Relaxed point defects in LuIn3O6 (R32)

Each is one defect in a periodic cell, named by the atoms that it adds and removes. Nearby atoms may have rearranged, and its site needn't be the most stable one. Unless it was free, the lattice is the bulk crystal's, which may come from another functional.

One O vacancy (In36Lu12O71, charge +2), loosely relaxed in r2SCAN:
119
Lattice="8.3126 4.7993 0 8.3126 -4.7993 0 2.7709 -1.5998 -19.4977" pbc="T T T"
Lu 11.08 -3.198 -18.619
Lu 8.306 1.596 -18.614
Lu 13.849 1.599 -18.622
Lu 8.304 -1.602 -17.887
Lu 13.854 -1.599 -17.88
Lu 11.075 3.202 -17.883
O 11.929 -4.607 -16.989
O 9.44 -3.228 -16.997
O 14.98 -3.228 -16.987
O 6.328 -1.765 -16.993
O 11.873 -1.764 -17.001
O 17.41 -1.763 -16.996
O 9.145 0.192 -16.993
O 14.701 0.199 -16.998
O 12.214 1.572 -17.002
In 8.311 -4.797 -16.121
In 5.539 0 -16.109
In 11.078 0.005 -16.143
In 11.091 -3.196 -15.469
In 8.306 1.606 -15.455
In 13.846 1.6 -15.472
O 10.263 -1.435 -14.567
O 10.262 1.438 -14.586
O 9.961 -4.763 -14.541
O 7.468 -3.377 -14.54
O 13.017 -3.381 -14.535
O 4.744 -1.441 -14.515
O 15.807 -1.421 -14.537
O 7.181 0.012 -14.539
O 12.747 0.008 -14.547
In 8.306 -1.601 -13.778
In 2.761 -1.581 -13.738
In 13.853 -1.602 -13.715
In 11.072 -0.002 -13.075
In 8.314 -4.78 -13.027
In 5.557 0.012 -13.005
O 9.115 -0.1 -12.237
O 11.817 1.779 -12.165
O 9.104 -2.996 -12.088
O 14.663 -2.996 -12.134
O 6.689 -1.629 -12.063
O 12.206 -1.554 -12.124
O 3.622 -0.194 -12.114
O 14.717 -0.137 -12.066
O 9.448 3.26 -12.139
In 13.731 1.602 -11.436
In 11.106 -3.203 -11.325
In 8.321 1.675 -11.339
In 8.433 -1.418 -10.73
In 2.784 -1.599 -10.6
In 13.854 -1.593 -10.581
O 12.723 -3.199 -9.751
O 4.809 -1.846 -9.766
O 10.26 -1.774 -9.762
O 7.498 0.188 -9.779
O 9.962 1.601 -9.751
O 10.258 -4.625 -9.743
O 15.812 -1.788 -9.724
O 13.122 0.245 -9.737
In 5.541 -0.007 -8.923
In 11.097 0 -8.903
In 16.745 -0.18 -8.773
In 11.105 -3.196 -8.178
In 8.323 1.524 -8.162
In 13.734 1.599 -8.068
O 9.106 -3.402 -7.414
O 6.404 -1.46 -7.435
O 11.936 -1.405 -7.389
O 9.449 -0.062 -7.366
O 3.894 -0.046 -7.381
O 15.002 0.029 -7.441
O 6.353 1.396 -7.368
O 11.821 1.421 -7.338
O 9.117 3.302 -7.265
In 8.316 -1.621 -6.476
In 13.872 -1.612 -6.498
In 11.075 3.199 -6.428
In 5.542 0.001 -5.788
In 11.074 -0.021 -5.765
In 16.62 0.001 -5.724
O 7.469 -3.024 -4.964
O 4.437 -1.61 -4.955
O 9.963 -1.638 -4.96
O 7.496 -0.183 -4.966
O 13.058 -0.163 -4.989
O 4.705 1.779 -4.968
O 7.184 3.186 -4.964
O 1.953 -0.17 -4.938
O 10.262 1.759 -4.918
In 11.092 -3.207 -4.035
In 8.308 1.59 -4.048
In 13.848 1.596 -4.031
In 8.313 -1.605 -3.381
In 13.853 -1.602 -3.395
In 11.08 3.191 -3.36
O 9.442 -3.174 -2.506
O 6.39 -1.802 -2.506
O 11.93 -1.795 -2.515
O 3.56 0.161 -2.502
O 9.097 0.16 -2.506
O 14.642 0.161 -2.51
O 6.67 1.626 -2.517
O 12.215 1.624 -2.501
O 9.147 3.004 -2.51
Lu 5.541 -0.002 -1.624
Lu 11.075 -0.005 -1.619
Lu 16.617 0.001 -1.618
Lu 11.079 -3.202 -0.885
Lu 8.305 1.6 -0.89
Lu 13.85 1.594 -0.881
O 7.497 -3.394 0
O 4.724 -1.408 -0.008
O 10.269 -1.408 -0.001
O 1.616 0 -0.003
O 7.159 0 -0.003
O 12.699 -0.003 0
O 4.726 1.404 -0.006
O 10.264 1.405 -0.005
O 7.494 3.392 -0.001

One O vacancy (In36Lu12O71, charge +1, atomic moments summing to 0.6 μB), loosely relaxed in r2SCAN:
119
Lattice="8.3126 4.7993 0 8.3126 -4.7993 0 2.7709 -1.5998 -19.4977" pbc="T T T"
Lu 11.078 -3.2 -18.619
Lu 8.307 1.597 -18.615
Lu 13.848 1.597 -18.621
Lu 8.305 -1.603 -17.882
Lu 13.85 -1.602 -17.877
Lu 11.075 3.199 -17.88
O 11.931 -4.606 -17.004
O 9.44 -3.234 -17.01
O 14.98 -3.236 -17.002
O 6.326 -1.767 -17.007
O 11.869 -1.766 -17.01
O 17.408 -1.766 -17.008
O 9.151 0.194 -17.006
O 14.7 0.196 -17.009
O 12.211 1.567 -17.009
In 5.539 -0.005 -16.112
In 11.078 0 -16.13
In 16.623 -0.001 -16.121
In 11.086 -3.201 -15.465
In 8.306 1.6 -15.457
In 13.849 1.595 -15.467
O 9.965 -4.786 -14.565
O 7.476 -3.382 -14.56
O 13.023 -3.38 -14.557
O 10.26 -1.435 -14.576
O 15.802 -1.426 -14.561
O 7.19 -0.001 -14.557
O 12.737 0.004 -14.559
O 10.253 1.423 -14.579
O 4.731 -1.439 -14.546
In 2.763 -1.596 -13.727
In 8.309 -1.61 -13.74
In 13.853 -1.602 -13.714
In 8.318 -4.798 -13.024
In 5.554 0.006 -13.013
In 11.063 -0.013 -13.045
O 14.675 -3.01 -12.152
O 9.12 -0.174 -12.172
O 11.847 1.771 -12.165
O 9.444 3.221 -12.153
O 9.126 -3.02 -12.134
O 6.672 -1.627 -12.109
O 12.214 -1.572 -12.138
O 3.615 -0.195 -12.136
O 14.701 -0.156 -12.109
In 13.77 1.596 -11.395
In 11.103 -3.204 -11.318
In 8.325 1.622 -11.322
In 2.779 -1.595 -10.598
In 8.357 -1.558 -10.64
In 13.869 -1.598 -10.59
O 12.738 -3.198 -9.751
O 4.795 -1.826 -9.763
O 10.277 -1.779 -9.755
O 7.506 0.179 -9.763
O 9.973 1.601 -9.751
O 10.276 -4.618 -9.748
O 15.821 -1.778 -9.74
O 13.108 0.228 -9.74
In 5.555 0.001 -8.912
In 11.093 -0.002 -8.905
In 16.67 -0.04 -8.862
In 11.104 -3.194 -8.183
In 8.327 1.578 -8.18
In 13.772 1.606 -8.108
O 9.128 -3.378 -7.367
O 6.39 -1.441 -7.394
O 11.928 -1.402 -7.366
O 3.903 -0.027 -7.366
O 9.445 -0.022 -7.351
O 14.986 0.028 -7.396
O 6.365 1.412 -7.349
O 11.85 1.43 -7.337
O 9.122 3.376 -7.33
In 2.754 -1.588 -6.459
In 8.32 -1.601 -6.478
In 13.868 -1.605 -6.49
In 8.311 -4.789 -5.763
In 5.541 0.001 -5.789
In 11.077 -0.004 -5.776
O 13.046 -0.165 -4.957
O 7.475 -3.019 -4.944
O 4.428 -1.606 -4.942
O 9.967 -1.615 -4.937
O 1.95 -0.169 -4.929
O 7.492 -0.177 -4.943
O 4.71 1.778 -4.947
O 10.254 1.774 -4.926
O 7.192 3.199 -4.946
In 11.087 -3.201 -4.038
In 8.308 1.597 -4.046
In 13.85 1.6 -4.035
In 8.311 -1.602 -3.382
In 13.852 -1.599 -3.391
In 11.08 3.195 -3.374
O 9.441 -3.17 -2.495
O 6.39 -1.8 -2.494
O 11.932 -1.797 -2.499
O 3.557 0.162 -2.494
O 9.095 0.162 -2.495
O 14.638 0.162 -2.496
O 6.668 1.631 -2.502
O 12.212 1.628 -2.493
O 9.154 3.002 -2.497
Lu 5.537 -0.002 -1.627
Lu 11.075 -0.003 -1.624
Lu 16.618 -0.002 -1.624
Lu 11.078 -3.204 -0.886
Lu 8.307 1.598 -0.89
Lu 13.849 1.596 -0.884
O 7.496 -3.397 -0.001
O 4.724 -1.407 -0.006
O 10.267 -1.408 -0.004
O 1.614 -0.001 -0.002
O 7.157 -0.001 -0.004
O 12.697 -0.003 -0.001
O 4.725 1.402 -0.003
O 10.264 1.402 -0.002
O 7.494 3.392 -0.003

One Lu vacancy (In36Lu11O72, charge -3), loosely relaxed in r2SCAN:
119
Lattice="8.3126 4.7993 0 8.3126 -4.7993 0 2.7709 -1.5998 -19.4977" pbc="T T T"
Lu 11.078 -3.199 -18.621
Lu 8.308 1.594 -18.56
Lu 2.957 -1.689 -17.929
Lu 8.129 -1.725 -17.936
Lu 13.833 -1.391 -17.925
O 11.906 -4.611 -16.973
O 9.442 -3.208 -16.975
O 14.961 -3.125 -16.973
O 11.887 -1.78 -16.976
O 17.517 -1.803 -16.976
O 9.074 0.119 -16.975
O 6.347 -1.643 -16.847
O 14.797 0.116 -16.843
O 12.088 1.524 -16.84
In 8.384 -4.838 -16.107
In 11.011 -0.047 -16.107
In 5.534 0.08 -16.108
In 13.85 1.598 -15.636
In 11.081 -3.2 -15.472
In 8.31 1.599 -15.47
O 9.99 -4.787 -14.522
O 7.477 -3.382 -14.517
O 13.007 -3.356 -14.522
O 10.256 -1.456 -14.524
O 15.86 -1.458 -14.486
O 4.731 -1.434 -14.519
O 12.735 0.016 -14.517
O 7.192 0.065 -14.485
O 10.202 1.391 -14.481
In 8.277 -1.596 -13.747
In 13.875 -1.572 -13.747
In 11.097 3.169 -13.749
In 8.321 -4.788 -13.02
In 5.527 0.004 -13.021
In 11.089 -0.012 -13.019
O 9.127 -3.017 -12.13
O 14.657 -3.018 -12.129
O 6.66 -1.579 -12.12
O 12.21 -1.594 -12.127
O 3.593 -0.182 -12.124
O 9.143 -0.192 -12.124
O 14.693 -0.184 -12.117
O 11.889 1.771 -12.123
O 9.443 3.217 -12.127
In 5.542 -3.198 -11.335
In 11.083 -3.198 -11.32
In 8.313 1.601 -11.343
In 2.768 -1.597 -10.612
In 8.314 -1.594 -10.613
In 13.856 -1.599 -10.611
O 10.267 -4.615 -9.743
O 7.19 -3.193 -9.745
O 12.73 -3.195 -9.739
O 4.72 -1.783 -9.743
O 10.262 -1.782 -9.735
O 15.808 -1.781 -9.744
O 7.495 0.186 -9.749
O 13.038 0.183 -9.748
O 9.958 1.602 -9.747
In 8.313 -4.797 -8.906
In 5.543 0 -8.906
In 11.085 0.004 -8.906
In 5.542 -3.198 -8.196
In 11.088 -3.198 -8.188
In 8.316 1.606 -8.199
O 9.133 -3.378 -7.355
O 6.367 -1.415 -7.362
O 11.911 -1.41 -7.362
O 3.895 -0.008 -7.355
O 9.439 0 -7.361
O 14.981 -0.004 -7.363
O 6.362 1.422 -7.358
O 11.902 1.426 -7.351
O 9.143 3.387 -7.357
In 2.774 -1.599 -6.465
In 8.316 -1.598 -6.495
In 13.859 -1.6 -6.488
In 8.32 -4.796 -5.776
In 5.543 -0.002 -5.777
In 11.083 0.005 -5.776
O 7.473 -3.018 -4.979
O 4.426 -1.611 -4.951
O 9.973 -1.617 -4.976
O 1.962 -0.171 -4.951
O 7.507 -0.164 -4.976
O 13.043 -0.174 -4.972
O 4.713 1.78 -4.975
O 10.254 1.783 -4.954
O 7.196 3.192 -4.972
In 11.095 -3.203 -4.031
In 8.314 1.61 -4.035
In 13.847 1.591 -4.033
In 8.316 -1.6 -3.395
In 13.854 -1.599 -3.37
In 2.772 -1.6 -3.323
O 9.447 -3.169 -2.553
O 6.39 -1.8 -2.558
O 9.102 0.168 -2.553
O 11.932 -1.815 -2.537
O 3.615 0.168 -2.543
O 14.631 0.173 -2.54
O 6.688 1.638 -2.545
O 12.187 1.58 -2.547
O 9.13 3.049 -2.547
Lu 8.298 -4.75 -1.58
Lu 5.594 -0.012 -1.589
Lu 11.045 -0.038 -1.573
Lu 11.098 -3.269 -0.852
Lu 8.359 1.648 -0.859
Lu 13.787 1.605 -0.864
O 4.875 -1.382 -0.098
O 1.522 0.105 -0.084
O 10.222 1.269 -0.083
O 7.428 -3.363 -0.003
O 10.273 -1.484 -0.002
O 7.225 0.045 -0.008
O 12.707 -0.04 -0.004
O 4.758 1.423 -0.01
O 7.461 3.407 -0.01

One Lu vacancy (In36Lu11O72, charge -2, atomic moments summing to 0.9 μB), loosely relaxed in r2SCAN:
119
Lattice="8.3126 4.7993 0 8.3126 -4.7993 0 2.7709 -1.5998 -19.4977" pbc="T T T"
Lu 11.091 -3.205 -18.6
Lu 8.304 1.598 -18.555
Lu 8.139 -1.694 -17.892
Lu 13.85 -1.401 -17.898
Lu 11.258 3.094 -17.91
O 11.911 -4.618 -16.986
O 9.444 -3.208 -16.987
O 14.959 -3.135 -16.985
O 11.891 -1.781 -16.986
O 17.509 -1.798 -16.991
O 9.088 0.126 -16.988
O 6.339 -1.649 -16.866
O 14.805 0.129 -16.865
O 12.104 1.511 -16.862
In 8.383 -4.833 -16.097
In 11.022 -0.047 -16.095
In 5.534 0.071 -16.095
In 13.853 1.595 -15.622
In 11.083 -3.203 -15.463
In 8.313 1.599 -15.462
O 9.991 -4.792 -14.534
O 7.482 -3.381 -14.529
O 13.012 -3.359 -14.533
O 10.256 -1.454 -14.535
O 15.854 -1.456 -14.501
O 4.731 -1.436 -14.532
O 12.738 0.011 -14.53
O 7.193 0.057 -14.5
O 10.211 1.393 -14.497
In 8.281 -1.598 -13.736
In 13.874 -1.575 -13.736
In 11.099 3.17 -13.737
In 8.32 -4.788 -13.016
In 5.528 0.001 -13.015
In 11.09 -0.012 -13.015
O 9.13 -3.017 -12.135
O 14.66 -3.019 -12.136
O 6.662 -1.582 -12.126
O 12.211 -1.596 -12.132
O 3.593 -0.182 -12.129
O 9.142 -0.19 -12.131
O 14.692 -0.184 -12.122
O 11.891 1.771 -12.128
O 9.443 3.214 -12.135
In 5.542 -3.199 -11.33
In 11.084 -3.198 -11.316
In 8.313 1.601 -11.337
In 2.768 -1.596 -10.609
In 8.315 -1.594 -10.61
In 13.856 -1.599 -10.608
O 10.267 -4.615 -9.74
O 7.189 -3.192 -9.742
O 12.73 -3.194 -9.737
O 4.719 -1.781 -9.742
O 10.262 -1.781 -9.734
O 15.808 -1.78 -9.742
O 7.494 0.186 -9.748
O 13.037 0.183 -9.746
O 9.958 1.604 -9.745
In 8.312 -4.796 -8.907
In 5.542 0.001 -8.908
In 11.084 0.004 -8.907
In 5.541 -3.195 -8.198
In 11.087 -3.196 -8.19
In 8.314 1.607 -8.201
O 6.363 -1.414 -7.353
O 11.908 -1.41 -7.352
O 14.979 0.001 -7.352
O 9.134 -3.377 -7.344
O 3.894 -0.002 -7.345
O 9.437 0.005 -7.35
O 6.362 1.424 -7.348
O 11.903 1.427 -7.342
O 9.138 3.386 -7.346
In 2.773 -1.597 -6.473
In 8.315 -1.596 -6.498
In 13.857 -1.597 -6.493
In 8.316 -4.794 -5.786
In 5.541 0.001 -5.788
In 11.081 0.005 -5.787
O 7.477 -3.018 -4.962
O 9.97 -1.608 -4.958
O 7.498 -0.167 -4.96
O 13.037 -0.172 -4.955
O 4.715 1.78 -4.957
O 7.196 3.199 -4.953
O 4.422 -1.602 -4.937
O 1.955 -0.174 -4.935
O 10.26 1.782 -4.94
In 8.314 1.607 -4.054
In 13.847 1.598 -4.052
In 11.09 -3.202 -4.043
In 8.313 -1.599 -3.4
In 13.853 -1.597 -3.388
In 2.771 -1.6 -3.346
O 9.449 -3.166 -2.542
O 6.384 -1.8 -2.543
O 11.937 -1.819 -2.526
O 3.599 0.162 -2.518
O 9.094 0.174 -2.541
O 14.628 0.173 -2.531
O 6.687 1.643 -2.533
O 12.193 1.597 -2.519
O 9.14 3.033 -2.523
Lu 8.296 -4.761 -1.611
Lu 5.583 0.006 -1.623
Lu 11.05 -0.047 -1.606
Lu 11.105 -3.249 -0.861
Lu 13.806 1.571 -0.89
Lu 8.326 1.652 -0.882
O 4.905 -1.389 -0.079
O 1.512 0.116 -0.084
O 10.196 1.248 -0.073
O 7.447 -3.364 -0.018
O 10.274 -1.458 -0.02
O 7.204 0.021 -0.021
O 12.699 -0.031 -0.012
O 4.759 1.409 -0.011
O 7.46 3.41 -0.023

One In vacancy (In35Lu12O72, charge -3), loosely relaxed in r2SCAN:
119
Lattice="8.3126 4.7993 0 8.3126 -4.7993 0 2.7709 -1.5998 -19.4977" pbc="T T T"
Lu 11.082 -3.203 -18.602
Lu 8.307 1.597 -18.578
Lu 5.539 -3.198 -18.369
Lu 2.726 -1.574 -17.886
Lu 8.348 -1.581 -17.886
Lu 13.849 -1.647 -17.886
O 6.379 -1.586 -17.234
O 14.826 0.063 -17.231
O 12.035 1.526 -17.226
O 11.938 -4.595 -17.035
O 14.967 -3.28 -17.017
O 9.444 -3.247 -17.038
O 11.858 -1.762 -17.04
O 17.379 -1.732 -17.015
O 9.207 0.204 -17.015
In 8.213 -4.734 -16.063
In 5.529 -0.119 -16.061
In 11.188 0.048 -16.06
In 8.309 1.598 -15.466
In 11.081 -3.2 -15.448
O 10.013 -4.831 -14.578
O 13.03 -3.316 -14.577
O 10.207 -1.456 -14.579
O 7.604 -3.44 -14.483
O 15.815 -1.461 -14.545
O 4.716 -1.296 -14.484
O 12.618 -0.066 -14.486
O 7.214 0.027 -14.541
O 10.221 1.429 -14.541
In 2.834 -1.632 -13.75
In 8.253 -1.64 -13.749
In 13.848 -1.529 -13.75
In 8.35 -4.798 -13.03
In 5.518 0.032 -13.029
In 11.065 -0.034 -13.032
O 9.141 -3.025 -12.08
O 14.663 -3.013 -12.134
O 6.663 -1.558 -12.1
O 12.195 -1.601 -12.076
O 3.593 -0.168 -12.074
O 9.134 -0.189 -12.128
O 14.709 -0.198 -12.098
O 11.868 1.76 -12.102
O 9.443 3.206 -12.13
In 5.54 -3.2 -11.389
In 11.083 -3.2 -11.285
In 8.311 1.6 -11.341
In 8.31 -1.597 -10.615
In 13.856 -1.596 -10.615
In 11.083 3.198 -10.615
O 10.274 -4.631 -9.695
O 7.187 -3.196 -9.73
O 12.738 -3.181 -9.691
O 4.721 -1.786 -9.729
O 10.246 -1.783 -9.689
O 15.803 -1.787 -9.721
O 7.499 0.183 -9.726
O 13.038 0.184 -9.735
O 9.956 1.607 -9.723
In 8.309 -4.798 -8.908
In 5.542 -0.004 -8.91
In 11.087 0.004 -8.909
In 5.544 -3.199 -8.218
In 11.087 -3.198 -8.174
In 8.315 1.602 -8.2
O 9.133 -3.38 -7.32
O 6.364 -1.421 -7.336
O 11.907 -1.413 -7.326
O 3.897 -0.004 -7.323
O 9.437 0.005 -7.327
O 14.976 0.002 -7.334
O 6.369 1.418 -7.324
O 11.909 1.423 -7.328
O 9.133 3.38 -7.328
In 8.314 -1.598 -6.483
In 13.86 -1.601 -6.48
In 11.085 3.197 -6.477
In 8.314 -4.798 -5.783
In 5.543 -0.003 -5.783
In 11.086 0.003 -5.782
O 7.487 -3.023 -4.936
O 4.427 -1.606 -4.927
O 9.968 -1.603 -4.935
O 1.954 -0.174 -4.929
O 7.495 -0.177 -4.934
O 13.036 -0.178 -4.934
O 4.719 1.774 -4.939
O 10.257 1.777 -4.931
O 7.197 3.2 -4.934
In 11.089 -3.201 -4.035
In 8.311 1.602 -4.036
In 13.854 1.593 -4.034
In 2.772 -1.601 -3.358
In 8.314 -1.602 -3.373
In 13.855 -1.601 -3.36
O 9.458 -3.167 -2.512
O 6.388 -1.813 -2.511
O 11.923 -1.815 -2.522
O 3.579 0.166 -2.516
O 9.092 0.174 -2.511
O 14.633 0.178 -2.518
O 6.69 1.629 -2.525
O 12.205 1.611 -2.518
O 9.149 3.018 -2.519
Lu 8.3 -4.777 -1.611
Lu 5.565 -0.006 -1.614
Lu 11.065 -0.023 -1.613
Lu 11.107 -3.253 -0.842
Lu 8.341 1.642 -0.848
Lu 13.796 1.601 -0.843
O 7.474 -3.362 -0.051
O 10.25 -1.445 -0.054
O 12.698 -0.084 -0.082
O 7.201 0.001 -0.052
O 4.802 1.441 -0.084
O 7.429 3.433 -0.083
O 4.72 -1.372 -0.049
O 1.59 -0.023 -0.045
O 10.301 1.393 -0.046

One In vacancy (In35Lu12O72, charge -2, atomic moments summing to 0.8 μB), relaxed in r2SCAN:
119
Lattice="8.3126 4.7993 0 8.3126 -4.7993 0 2.7709 -1.5998 -19.4977" pbc="T T T"
Lu 11.08 -3.202 -18.615
Lu 8.309 1.595 -18.589
Lu 13.852 1.596 -18.397
Lu 2.744 -1.582 -17.908
Lu 8.341 -1.589 -17.908
Lu 13.845 -1.64 -17.902
O 6.375 -1.602 -17.222
O 14.823 0.071 -17.218
O 12.052 1.522 -17.217
O 11.931 -4.598 -17.026
O 14.97 -3.262 -17.003
O 9.443 -3.24 -17.017
O 11.857 -1.759 -17.031
O 17.408 -1.753 -17.004
O 9.185 0.191 -17
In 5.537 -0.108 -16.088
In 16.549 0.027 -16.117
In 11.157 0.053 -16.102
In 11.097 -3.2 -15.47
In 8.307 1.598 -15.474
O 9.98 -4.795 -14.564
O 13.033 -3.329 -14.575
O 10.237 -1.447 -14.562
O 7.638 -3.41 -14.514
O 15.82 -1.437 -14.547
O 4.683 -1.281 -14.506
O 12.613 -0.108 -14.511
O 7.209 0.024 -14.541
O 10.228 1.421 -14.54
In 8.281 -1.59 -13.714
In 13.863 -1.571 -13.733
In 11.117 3.177 -13.742
In 8.345 -4.809 -13
In 5.51 0.025 -13.025
In 11.072 -0.015 -13.005
O 9.131 -3.02 -12.103
O 14.666 -3.017 -12.136
O 6.666 -1.571 -12.122
O 12.2 -1.597 -12.093
O 3.581 -0.171 -12.089
O 9.139 -0.184 -12.122
O 14.695 -0.187 -12.127
O 11.884 1.773 -12.124
O 9.445 3.194 -12.138
In 5.541 -3.195 -11.352
In 11.081 -3.197 -11.285
In 8.308 1.599 -11.315
In 2.773 -1.598 -10.6
In 8.307 -1.6 -10.595
In 13.852 -1.595 -10.602
O 10.265 -4.625 -9.713
O 7.185 -3.202 -9.737
O 12.734 -3.187 -9.707
O 4.726 -1.782 -9.734
O 10.251 -1.782 -9.706
O 15.803 -1.783 -9.73
O 7.496 0.183 -9.732
O 13.034 0.188 -9.742
O 9.957 1.605 -9.73
In 8.31 -4.798 -8.895
In 5.542 -0.001 -8.898
In 11.086 0.002 -8.899
In 5.542 -3.198 -8.203
In 11.085 -3.199 -8.172
In 8.315 1.602 -8.188
O 9.131 -3.378 -7.325
O 6.365 -1.419 -7.34
O 11.908 -1.414 -7.333
O 3.896 -0.006 -7.329
O 9.438 0.002 -7.332
O 14.977 0 -7.338
O 6.365 1.42 -7.329
O 11.904 1.423 -7.333
O 9.135 3.382 -7.332
In 8.313 -1.598 -6.478
In 13.858 -1.6 -6.475
In 11.085 3.197 -6.472
In 8.314 -4.798 -5.779
In 5.543 -0.002 -5.78
In 11.085 0.001 -5.779
O 7.487 -3.023 -4.934
O 4.427 -1.606 -4.927
O 9.967 -1.603 -4.932
O 1.954 -0.174 -4.928
O 7.494 -0.176 -4.933
O 13.035 -0.177 -4.933
O 4.719 1.774 -4.937
O 10.256 1.775 -4.931
O 7.196 3.199 -4.934
In 11.089 -3.201 -4.033
In 8.31 1.601 -4.034
In 13.854 1.594 -4.034
In 8.314 -1.602 -3.371
In 13.855 -1.602 -3.36
In 11.084 3.197 -3.357
O 9.456 -3.166 -2.504
O 6.388 -1.813 -2.505
O 11.925 -1.815 -2.517
O 3.578 0.164 -2.511
O 9.09 0.173 -2.503
O 14.633 0.177 -2.514
O 6.69 1.629 -2.518
O 12.205 1.611 -2.513
O 9.15 3.016 -2.514
Lu 8.3 -4.78 -1.613
Lu 5.563 -0.006 -1.614
Lu 11.067 -0.023 -1.612
Lu 13.797 1.599 -0.85
Lu 11.106 -3.252 -0.848
Lu 8.34 1.642 -0.848
O 12.701 -0.079 -0.071
O 4.795 1.439 -0.075
O 7.433 3.429 -0.073
O 7.471 -3.365 -0.039
O 4.718 -1.38 -0.04
O 10.251 -1.447 -0.043
O 1.599 -0.025 -0.04
O 7.201 0.002 -0.043
O 10.298 1.395 -0.038

One interstitial O atom (In36Lu12O73, charge -2), loosely relaxed in r2SCAN:
121
Lattice="8.3126 4.7993 0 8.3126 -4.7993 0 2.7709 -1.5998 -19.4977" pbc="T T T"
O 10.219 -5.028 -19.461
O 4.388 -1.566 -19.433
Lu 11.016 -3.207 -18.593
Lu 8.28 1.588 -18.637
Lu 13.816 1.553 -18.574
O 14.556 -3.888 -18.078
Lu 8.238 -1.558 -17.92
Lu 13.844 -1.754 -17.829
Lu 11.039 3.199 -17.835
O 11.836 -4.604 -16.961
O 9.344 -3.198 -16.99
O 6.305 -1.785 -16.982
O 11.783 -1.753 -17.03
O 17.325 -1.77 -17.005
O 9.061 0.243 -16.97
O 14.672 0.185 -17.001
O 12.163 1.564 -16.993
In 5.539 0.128 -16.177
In 11.035 0.011 -16.113
O 14.55 -2.569 -15.953
In 16.569 0.006 -16.047
In 5.524 -3.177 -15.444
In 11.019 -3.18 -15.446
In 8.275 1.668 -15.368
O 4.706 -1.421 -14.571
O 10.232 -1.386 -14.57
O 7.174 0.004 -14.563
O 12.734 -0.012 -14.584
O 9.955 -4.755 -14.528
O 7.457 -3.34 -14.517
O 10.257 1.453 -14.546
O 12.773 -3.479 -14.339
O 16.003 -1.339 -14.349
In 13.914 -1.697 -13.956
In 2.766 -1.555 -13.697
In 8.3 -1.569 -13.713
In 5.523 -0.011 -13.016
In 11.127 0.002 -13.025
In 8.327 -4.745 -12.925
O 14.701 -3.015 -12.201
O 12.225 -1.585 -12.162
O 9.162 -2.972 -12.132
O 6.678 -1.57 -12.12
O 3.615 -0.213 -12.062
O 9.161 -0.157 -12.142
O 14.668 -0.142 -12.146
O 11.908 1.785 -12.14
O 9.475 3.241 -12.076
In 5.549 -3.186 -11.309
In 11.13 -3.186 -11.328
In 8.327 1.623 -11.33
In 13.873 -1.576 -10.691
In 2.785 -1.594 -10.57
In 8.34 -1.575 -10.595
O 10.28 -4.594 -9.726
O 7.217 -3.18 -9.736
O 12.763 -3.168 -9.742
O 4.74 -1.778 -9.715
O 10.287 -1.766 -9.731
O 15.811 -1.769 -9.747
O 7.508 0.201 -9.745
O 13.06 0.187 -9.732
O 9.976 1.602 -9.721
In 8.326 -4.79 -8.896
In 5.558 0.019 -8.9
In 11.113 0.009 -8.889
In 5.567 -3.19 -8.186
In 11.101 -3.182 -8.191
In 8.328 1.613 -8.195
O 9.148 -3.364 -7.332
O 6.383 -1.402 -7.341
O 11.922 -1.406 -7.326
O 3.913 0.011 -7.341
O 9.451 0.009 -7.33
O 14.996 0.008 -7.33
O 6.38 1.436 -7.325
O 11.928 1.431 -7.319
O 9.157 3.392 -7.339
In 2.796 -1.585 -6.47
In 8.33 -1.591 -6.468
In 13.868 -1.589 -6.465
In 8.338 -4.784 -5.777
In 5.554 0.018 -5.779
In 11.095 0.005 -5.769
O 7.506 -3.017 -4.931
O 4.45 -1.586 -4.911
O 9.994 -1.605 -4.913
O 1.975 -0.154 -4.925
O 7.504 -0.178 -4.937
O 13.045 -0.17 -4.912
O 4.714 1.783 -4.909
O 10.273 1.796 -4.943
O 7.206 3.217 -4.936
In 8.321 1.614 -4.067
In 5.567 -3.203 -4.032
In 11.093 -3.193 -3.941
In 2.765 -1.585 -3.363
In 8.349 -1.597 -3.355
In 13.864 -1.596 -3.345
O 9.113 0.214 -2.563
O 6.692 1.599 -2.567
O 6.431 -1.847 -2.496
O 14.669 0.158 -2.472
O 12.228 1.646 -2.512
O 9.149 3.02 -2.499
O 9.464 -3.146 -2.45
O 11.955 -1.787 -2.428
O 3.52 0.166 -2.443
Lu 5.531 -0.028 -1.698
Lu 8.362 -4.776 -1.567
Lu 11.051 0.027 -1.616
Lu 8.276 1.565 -0.886
Lu 13.83 1.6 -0.867
Lu 11.164 -3.102 -0.615
O 10.032 -1.288 -0.183
O 4.984 1.394 -0.215
O 4.673 -1.396 -0.028
O 7.147 -0.057 -0.041
O 12.673 0.013 -0.01
O 10.237 1.422 -0.019
O 7.512 3.373 0.002
